Relaxed structures: Fm-3m LiF(100) on P63/mmc MoSe2(0001)

8 cells of LiF(100) on 7 of MoSe2(0001), with [01-1] along [1-100]; the film is strained by +3.3% and +2.2% in the plane and −1.5% along its normal. The learned potential PET-MAD placed the film on the substrate, for up to three pairs of terminations. DFT then relaxed up to 6 Å on each side of the interface, with the rest of the substrate held and the rest of the film rigid, and the same atoms of each slab alone.

The interface (72 F, 72 Li, 28 Mo and 56 Se atoms), relaxed in r2SCAN+rVV10:
228
Lattice="0 5.733 0 -11.5849 -2.8665 0 0 0 56" pbc="T T F"
Se -9.925 -1.911 7.142
Se -11.58 0.955 7.142
Se -8.27 0.955 7.142
Se -4.96 0.955 7.142
Se -1.65 0.955 7.142
Se -6.615 3.822 7.142
Se -3.305 3.822 7.142
Mo -11.582 -0.956 8.797
Mo -8.272 -0.956 8.797
Mo -4.962 -0.956 8.797
Mo -9.927 1.91 8.797
Mo -6.617 1.91 8.797
Mo -3.307 1.91 8.797
Mo -1.652 4.777 8.797
Se -9.928 -1.912 10.446
Se -11.583 0.954 10.446
Se -8.273 0.954 10.446
Se -4.963 0.954 10.446
Se -1.653 0.954 10.446
Se -6.617 3.821 10.446
Se -3.308 3.821 10.446
Se -8.275 -0.956 13.731
Se -4.965 -0.956 13.731
Se -9.93 1.911 13.731
Se -6.62 1.911 13.731
Se -3.31 1.911 13.731
Se 0 1.911 13.731
Se -1.655 4.777 13.731
Mo -9.93 -1.911 15.39
Mo -8.275 0.955 15.39
Mo -4.965 0.956 15.39
Mo -1.655 0.956 15.39
Mo -6.62 3.822 15.39
Mo -3.31 3.822 15.39
Mo 0 3.822 15.39
Se -8.275 -0.956 17.049
Se -4.965 -0.956 17.049
Se -9.93 1.911 17.049
Se -6.62 1.911 17.049
Se -3.31 1.911 17.049
Se 0 1.911 17.049
Se -1.655 4.777 17.049
Se -9.93 -1.911 20.294
Se -8.275 0.955 20.294
Se -4.965 0.956 20.294
Se -1.655 0.956 20.294
Se -6.62 3.822 20.294
Se -3.31 3.822 20.294
Se 0 3.822 20.294
Mo -8.275 -0.956 21.953
Mo -4.965 -0.956 21.953
Mo -9.93 1.911 21.953
Mo -6.62 1.911 21.953
Mo -3.31 1.911 21.953
Mo 0 1.911 21.953
Mo -1.655 4.777 21.953
Se -9.93 -1.911 23.612
Se -8.275 0.955 23.612
Se -4.965 0.956 23.612
Se -1.655 0.956 23.612
Se -6.62 3.822 23.612
Se -3.31 3.822 23.612
Se 0 3.822 23.612
Se -11.584 -0.952 26.841
Se -8.273 -0.953 26.842
Se -4.962 -0.953 26.842
Se -9.926 1.916 26.841
Se -6.617 1.916 26.84
Se -3.308 1.916 26.841
Se -1.652 4.781 26.841
Mo -9.929 -1.908 28.498
Mo -11.58 0.959 28.497
Mo -8.271 0.96 28.496
Mo -4.963 0.96 28.496
Mo -1.655 0.959 28.497
Mo -6.618 3.825 28.499
Mo -3.306 3.825 28.499
Se -8.276 -0.949 30.15
Se -4.961 -0.949 30.15
Se -9.922 1.914 30.152
Se -6.616 1.913 30.153
Se -3.311 1.914 30.153
Se -0.004 1.915 30.151
Se -1.647 4.783 30.151
F -10.872 -2.426 33.144
F -10.868 0.442 33.145
F -7.973 0.445 33.147
F -5.079 0.445 33.148
F -2.184 0.444 33.146
F -7.974 3.305 33.144
F -5.078 3.305 33.144
F -2.181 3.307 33.144
Li -9.42 -0.994 33.209
Li -6.526 -0.994 33.213
Li -9.426 1.872 33.202
Li -6.527 1.873 33.201
Li -3.629 1.873 33.202
Li -0.731 1.874 33.205
Li -3.633 4.74 33.212
Li -0.738 4.74 33.207
Li -10.872 -2.428 35.118
F -9.422 -0.994 35.126
F -6.526 -0.994 35.126
Li -10.871 0.44 35.118
Li -7.975 0.442 35.119
Li -5.079 0.443 35.12
Li -2.183 0.442 35.119
F -9.423 1.874 35.126
F -6.527 1.874 35.127
F -3.63 1.874 35.127
F -0.733 1.874 35.126
Li -7.975 3.303 35.119
Li -5.079 3.303 35.119
Li -2.182 3.306 35.119
F -3.631 4.74 35.126
F -0.735 4.74 35.125
F -10.871 -2.427 37.078
Li -9.423 -0.994 37.084
Li -6.527 -0.994 37.085
F -10.871 0.439 37.078
F -7.975 0.439 37.078
F -5.078 0.439 37.078
F -2.182 0.44 37.078
Li -9.424 1.873 37.085
Li -6.528 1.873 37.085
Li -3.631 1.872 37.085
Li -0.734 1.873 37.085
F -7.975 3.306 37.078
F -5.078 3.306 37.079
F -2.182 3.306 37.078
Li -3.631 4.739 37.085
Li -0.736 4.739 37.085
Li -10.871 -2.427 39.039
F -9.423 -0.994 39.039
F -6.527 -0.994 39.039
Li -10.871 0.439 39.039
Li -7.975 0.439 39.039
Li -5.079 0.439 39.039
Li -2.182 0.439 39.039
F -9.423 1.872 39.039
F -6.527 1.873 39.039
F -3.63 1.872 39.039
F -0.734 1.872 39.039
Li -7.975 3.306 39.039
Li -5.079 3.306 39.039
Li -2.182 3.306 39.039
F -3.63 4.739 39.039
F -0.734 4.739 39.039
F -10.871 -2.427 40.992
Li -9.423 -0.994 40.992
Li -6.527 -0.994 40.992
F -10.871 0.439 40.992
F -7.975 0.439 40.992
F -5.079 0.439 40.992
F -2.182 0.439 40.992
Li -9.423 1.872 40.992
Li -6.527 1.873 40.992
Li -3.63 1.872 40.992
Li -0.734 1.872 40.992
F -7.975 3.306 40.992
F -5.079 3.306 40.992
F -2.182 3.306 40.992
Li -3.63 4.739 40.992
Li -0.734 4.739 40.992
Li -10.871 -2.427 42.947
F -9.423 -0.994 42.947
F -6.527 -0.994 42.947
Li -10.871 0.439 42.947
Li -7.975 0.439 42.947
Li -5.079 0.439 42.947
Li -2.182 0.439 42.947
F -9.423 1.872 42.947
F -6.527 1.873 42.947
F -3.63 1.872 42.947
F -0.734 1.872 42.947
Li -7.975 3.306 42.947
Li -5.079 3.306 42.947
Li -2.182 3.306 42.947
F -3.63 4.739 42.947
F -0.734 4.739 42.947
F -10.871 -2.427 44.9
Li -9.423 -0.994 44.9
Li -6.527 -0.994 44.9
F -10.871 0.439 44.9
F -7.975 0.439 44.9
F -5.079 0.439 44.9
F -2.182 0.439 44.9
Li -9.423 1.872 44.9
Li -6.527 1.873 44.9
Li -3.63 1.872 44.9
Li -0.734 1.872 44.9
F -7.975 3.306 44.9
F -5.079 3.306 44.9
F -2.182 3.306 44.9
Li -3.63 4.739 44.9
Li -0.734 4.739 44.9
Li -10.865 -2.424 46.87
F -9.421 -0.995 46.858
F -6.525 -0.995 46.858
Li -10.865 0.442 46.87
Li -7.969 0.442 46.87
Li -5.073 0.442 46.87
Li -2.177 0.442 46.87
F -9.421 1.871 46.858
F -6.525 1.871 46.858
F -3.629 1.871 46.858
F -0.732 1.871 46.858
Li -7.969 3.309 46.87
Li -5.073 3.309 46.87
Li -2.177 3.309 46.87
F -3.629 4.738 46.858
F -0.732 4.738 46.858
Li -9.422 -0.996 48.776
Li -6.526 -0.996 48.776
Li -9.422 1.871 48.776
Li -6.526 1.871 48.776
Li -3.63 1.871 48.776
Li -0.733 1.871 48.776
Li -3.63 4.737 48.776
Li -0.733 4.737 48.776
F -10.866 -2.428 48.855
F -10.866 0.438 48.855
F -7.97 0.439 48.855
F -5.074 0.439 48.855
F -2.178 0.438 48.855
F -7.97 3.305 48.855
F -5.074 3.305 48.855
F -2.178 3.305 48.855

The strained slab of Fm-3m LiF(100) alone (72 F and 72 Li atoms), relaxed in r2SCAN+rVV10:
144
Lattice="0 5.733 0 -11.5849 -2.8665 0 0 0 28.8" pbc="T T F"
F -10.871 -2.431 6.553
Li -9.424 -1.001 6.612
Li -6.531 -1 6.612
F -10.869 0.436 6.553
F -7.974 0.435 6.553
F -5.079 0.438 6.553
F -2.182 0.434 6.553
Li -9.429 1.864 6.612
Li -6.533 1.865 6.612
Li -3.633 1.865 6.613
Li -0.737 1.866 6.613
F -7.975 3.301 6.553
F -5.077 3.305 6.553
F -2.181 3.301 6.554
Li -3.638 4.731 6.612
Li -0.74 4.733 6.612
Li -10.876 -2.433 8.522
F -9.423 -0.998 8.536
F -6.527 -0.997 8.536
Li -10.873 0.434 8.522
Li -7.979 0.436 8.525
Li -5.082 0.436 8.523
Li -2.188 0.434 8.523
F -9.423 1.868 8.536
F -6.527 1.869 8.536
F -3.63 1.869 8.535
F -0.733 1.869 8.536
Li -7.978 3.302 8.525
Li -5.083 3.303 8.523
Li -2.186 3.302 8.523
F -3.631 4.736 8.536
F -0.735 4.735 8.536
F -10.872 -2.43 10.491
Li -9.43 -0.999 10.492
Li -6.531 -0.996 10.492
F -10.872 0.435 10.491
F -7.976 0.437 10.491
F -5.08 0.436 10.491
F -2.184 0.437 10.491
Li -9.428 1.866 10.492
Li -6.531 1.87 10.492
Li -3.632 1.869 10.492
Li -0.736 1.871 10.491
F -7.975 3.303 10.491
F -5.079 3.303 10.491
F -2.183 3.303 10.491
Li -3.637 4.736 10.492
Li -0.74 4.738 10.492
Li -10.874 -2.429 12.449
F -9.426 -0.996 12.449
F -6.529 -0.996 12.449
Li -10.874 0.437 12.449
Li -7.978 0.437 12.449
Li -5.081 0.437 12.449
Li -2.185 0.437 12.449
F -9.426 1.871 12.449
F -6.529 1.871 12.449
F -3.633 1.871 12.449
F -0.737 1.871 12.449
Li -7.978 3.304 12.449
Li -5.081 3.304 12.449
Li -2.185 3.304 12.449
F -3.633 4.737 12.449
F -0.737 4.737 12.449
F -10.874 -2.429 14.403
Li -9.426 -0.996 14.403
Li -6.529 -0.996 14.403
F -10.874 0.437 14.403
F -7.978 0.437 14.403
F -5.081 0.437 14.403
F -2.185 0.437 14.403
Li -9.426 1.871 14.403
Li -6.529 1.871 14.403
Li -3.633 1.871 14.403
Li -0.737 1.871 14.403
F -7.978 3.304 14.403
F -5.081 3.304 14.403
F -2.185 3.304 14.403
Li -3.633 4.737 14.403
Li -0.737 4.737 14.403
Li -10.874 -2.429 16.357
F -9.426 -0.996 16.357
F -6.529 -0.996 16.357
Li -10.874 0.437 16.357
Li -7.978 0.437 16.357
Li -5.081 0.437 16.357
Li -2.185 0.437 16.357
F -9.426 1.871 16.357
F -6.529 1.871 16.357
F -3.633 1.871 16.357
F -0.737 1.871 16.357
Li -7.978 3.304 16.357
Li -5.081 3.304 16.357
Li -2.185 3.304 16.357
F -3.633 4.737 16.357
F -0.737 4.737 16.357
F -10.874 -2.429 18.311
Li -9.426 -0.996 18.311
Li -6.529 -0.996 18.311
F -10.874 0.437 18.311
F -7.978 0.437 18.311
F -5.081 0.437 18.311
F -2.185 0.437 18.311
Li -9.426 1.871 18.311
Li -6.529 1.871 18.311
Li -3.633 1.871 18.311
Li -0.737 1.871 18.311
F -7.978 3.304 18.311
F -5.081 3.304 18.311
F -2.185 3.304 18.311
Li -3.633 4.737 18.311
Li -0.737 4.737 18.311
Li -10.868 -2.426 20.281
F -9.424 -0.997 20.268
F -6.527 -0.997 20.268
Li -10.868 0.44 20.281
Li -7.972 0.44 20.281
Li -5.076 0.44 20.281
Li -2.18 0.44 20.281
F -9.424 1.869 20.268
F -6.527 1.869 20.268
F -3.631 1.869 20.268
F -0.735 1.869 20.268
Li -7.972 3.307 20.281
Li -5.076 3.307 20.281
Li -2.18 3.307 20.281
F -3.631 4.736 20.268
F -0.735 4.736 20.268
Li -9.425 -0.998 22.186
Li -6.529 -0.997 22.186
Li -9.425 1.869 22.186
Li -6.529 1.869 22.186
Li -3.633 1.869 22.186
Li -0.736 1.869 22.186
Li -3.633 4.736 22.186
Li -0.736 4.736 22.186
F -10.869 -2.43 22.265
F -10.869 0.437 22.265
F -7.973 0.437 22.265
F -5.077 0.437 22.265
F -2.18 0.437 22.265
F -7.973 3.303 22.265
F -5.077 3.303 22.265
F -2.18 3.303 22.265
